Relaxed surfaces of TiZnPt6 (P4/mmm)

Miller indices refer to the conventional cell with roughly a = 3.9 Å, c = 7.8 Å. A slab's termination, or an adsorbate's site, needn't be the most stable one. Unless it was free, the lattice is the bulk crystal's, which may come from another functional.

A (112) slab (30 Pt, 5 Ti and 5 Zn atoms), relaxed in r2SCAN:
40
Lattice="5.5367 0 0 0 9.5377 0 0 0 23.7443" pbc="T T F"
Zn 0 3.136 7.344
Pt 1.363 5.565 7.341
Pt 4.173 5.565 7.341
Pt 0 7.894 7.322
Pt 1.407 0.759 7.428
Pt 4.129 0.759 7.428
Pt 2.768 3.132 7.44
Ti 2.768 7.929 7.476
Ti 0 6.317 9.469
Zn 2.768 1.538 9.637
Pt 2.768 6.289 9.602
Pt 1.38 8.668 9.608
Pt 4.156 8.668 9.608
Pt 0 1.541 9.689
Pt 1.38 3.941 9.662
Pt 4.157 3.941 9.662
Pt 1.385 7.077 11.827
Pt 4.152 7.077 11.827
Pt 1.385 2.356 11.917
Pt 4.152 2.356 11.917
Pt 0 4.717 11.872
Ti 2.768 4.717 11.872
Zn 0 9.485 11.872
Pt 2.768 9.485 11.872
Pt 1.38 0.765 14.136
Pt 4.156 0.765 14.136
Pt 2.768 3.144 14.143
Pt 1.38 5.492 14.082
Pt 4.157 5.492 14.082
Pt 0 7.892 14.056
Zn 2.768 7.895 14.107
Ti 0 3.116 14.275
Ti 2.768 1.504 16.269
Pt 2.768 6.301 16.304
Pt 1.407 8.674 16.316
Pt 4.129 8.674 16.316
Pt 0 1.539 16.423
Pt 1.363 3.868 16.403
Pt 4.173 3.868 16.403
Zn 0 6.297 16.4

A (001) slab (12 Pt, 2 Ti and 2 Zn atoms), relaxed in r2SCAN with the first 8 atoms held:
16
Lattice="3.9151 0 0 0 3.9151 0 0 0 28.2668" pbc="T T F"
Pt 1.958 0 11.185
Pt 0 1.958 11.185
Zn 0 0 13.151
Pt 1.958 1.958 13.151
Pt 1.958 0 15.116
Pt 0 1.958 15.116
Ti 0 0 17.034
Pt 1.958 1.958 17.034
Pt 1.958 0 7.411
Pt 0 1.958 7.411
Ti 0 0 9.224
Pt 1.958 1.958 9.264
Pt 1.958 0 18.935
Pt 0 1.958 18.935
Zn 0 0 20.927
Pt 1.958 1.958 20.854

A (113) slab (72 Pt, 12 Ti and 12 Zn atoms), relaxed in r2SCAN:
96
Lattice="5.5367 0 0 0 22.7409 0 0 0 26.0449" pbc="T T F"
Zn 0 2.748 7.495
Pt 2.768 2.743 7.518
Pt 1.368 5.099 7.843
Pt 4.169 5.099 7.843
Pt 1.395 16.547 7.879
Pt 4.142 16.547 7.879
Pt 2.768 18.784 8.244
Pt 0 7.338 8.293
Ti 2.768 7.359 8.443
Ti 0 18.732 8.446
Pt 1.411 9.648 8.848
Pt 4.125 9.648 8.848
Pt 1.348 21.042 8.812
Pt 4.189 21.042 8.812
Zn 2.768 0.577 9.005
Pt 0 0.646 9.13
Zn 0 11.972 9.209
Pt 2.768 11.94 9.309
Pt 1.37 14.306 9.675
Pt 4.167 14.306 9.675
Pt 1.384 2.983 9.794
Pt 4.153 2.983 9.794
Ti 0 5.351 10.082
Ti 2.768 16.669 10.064
Pt 2.768 5.313 10.203
Pt 0 16.608 10.182
Pt 1.38 7.63 10.687
Pt 4.157 7.63 10.687
Pt 1.391 18.989 10.653
Pt 4.146 18.989 10.653
Zn 0 21.37 11.113
Pt 0 9.977 11.217
Zn 2.768 9.971 11.173
Pt 2.768 21.345 11.167
Pt 1.385 0.943 11.605
Pt 4.152 0.943 11.605
Pt 1.377 12.333 11.648
Pt 4.159 12.333 11.648
Ti 0 14.62 12.016
Pt 0 3.275 12.098
Ti 2.768 3.27 12.11
Pt 2.768 14.636 12.06
Pt 1.386 5.599 12.533
Pt 4.151 5.599 12.533
Pt 1.384 16.954 12.489
Pt 4.153 16.954 12.489
Zn 0 7.953 13.038
Pt 2.768 7.966 13.046
Pt 0 19.317 12.998
Zn 2.768 19.331 13.007
Pt 1.382 21.684 13.512
Pt 4.155 21.684 13.512
Pt 1.384 10.33 13.555
Pt 4.152 10.33 13.555
Ti 0 1.273 13.935
Pt 2.768 1.267 13.947
Pt 0 12.647 13.984
Ti 2.768 12.663 14.029
Pt 1.384 3.6 14.44
Pt 4.153 3.6 14.44
Pt 1.391 14.95 14.397
Pt 4.146 14.95 14.397
Pt 2.768 17.306 14.828
Pt 0 5.939 14.878
Zn 2.768 5.913 14.932
Zn 0 17.312 14.872
Pt 1.378 8.295 15.391
Pt 4.159 8.295 15.391
Pt 1.388 19.653 15.358
Pt 4.148 19.653 15.358
Pt 0 21.97 15.842
Pt 2.768 10.675 15.863
Ti 0 10.615 15.981
Ti 2.768 21.932 15.963
Pt 1.385 1.559 16.251
Pt 4.152 1.559 16.251
Pt 1.399 12.978 16.37
Pt 4.138 12.978 16.37
Pt 0 15.344 16.736
Zn 2.768 15.312 16.836
Pt 2.768 3.896 16.914
Zn 0 3.965 17.04
Pt 1.421 6.241 17.232
Pt 4.116 6.241 17.232
Pt 1.357 17.635 17.197
Pt 4.18 17.635 17.197
Ti 2.768 8.551 17.599
Ti 0 19.924 17.602
Pt 0 8.499 17.801
Pt 2.768 19.945 17.752
Pt 1.374 10.736 18.166
Pt 4.163 10.736 18.166
Pt 1.4 22.184 18.202
Pt 4.136 22.184 18.202
Pt 0 1.8 18.527
Zn 2.768 1.794 18.549

A (111) slab (48 Pt, 8 Ti and 8 Zn atoms), relaxed in r2SCAN:
64
Lattice="5.5367 0 0 0 16.4895 0 0 0 25.1306" pbc="T T F"
Zn 0 3.523 7.477
Pt 2.768 3.52 7.555
Pt 1.402 1.287 8.084
Pt 4.135 1.287 8.084
Pt 1.344 9.494 8.104
Pt 4.193 9.494 8.104
Pt 2.768 7.249 8.615
Pt 0 15.518 8.624
Ti 0 7.327 8.799
Ti 2.768 15.592 8.791
Pt 1.362 5.064 9.225
Pt 4.174 5.064 9.225
Pt 1.378 13.333 9.268
Pt 4.159 13.333 9.268
Zn 0 11.081 9.785
Pt 2.768 11.016 9.939
Pt 0 2.736 10.031
Zn 2.768 2.721 10.029
Pt 1.381 0.398 10.645
Pt 4.156 0.398 10.645
Pt 1.388 8.671 10.63
Pt 4.149 8.671 10.63
Ti 0 14.6 11.128
Pt 0 6.362 11.242
Ti 2.768 6.383 11.156
Pt 2.768 14.61 11.302
Pt 1.386 12.348 11.907
Pt 4.151 12.348 11.907
Pt 1.379 4.131 11.953
Pt 4.158 4.131 11.953
Pt 0 10.046 12.547
Zn 2.768 10.056 12.545
Zn 0 1.786 12.585
Pt 2.768 1.796 12.583
Pt 1.39 7.711 13.178
Pt 4.147 7.711 13.178
Pt 1.383 15.984 13.223
Pt 4.154 15.984 13.223
Pt 0 13.721 13.828
Pt 2.768 5.48 13.889
Ti 0 5.459 13.974
Ti 2.768 13.731 14.002
Pt 1.38 3.171 14.5
Pt 4.157 3.171 14.5
Pt 1.388 11.444 14.485
Pt 4.149 11.444 14.485
Zn 0 9.121 15.102
Pt 2.768 9.106 15.1
Pt 0 0.826 15.191
Zn 2.768 0.761 15.346
Pt 1.406 6.778 15.906
Pt 4.131 6.778 15.906
Pt 1.39 14.998 15.862
Pt 4.147 14.998 15.862
Ti 2.768 4.515 16.331
Ti 0 12.739 16.34
Pt 0 4.593 16.515
Pt 2.768 12.814 16.507
Pt 1.424 2.348 17.026
Pt 4.112 2.348 17.026
Pt 1.367 10.555 17.047
Pt 4.17 10.555 17.047
Pt 0 8.322 17.575
Zn 2.768 8.319 17.654
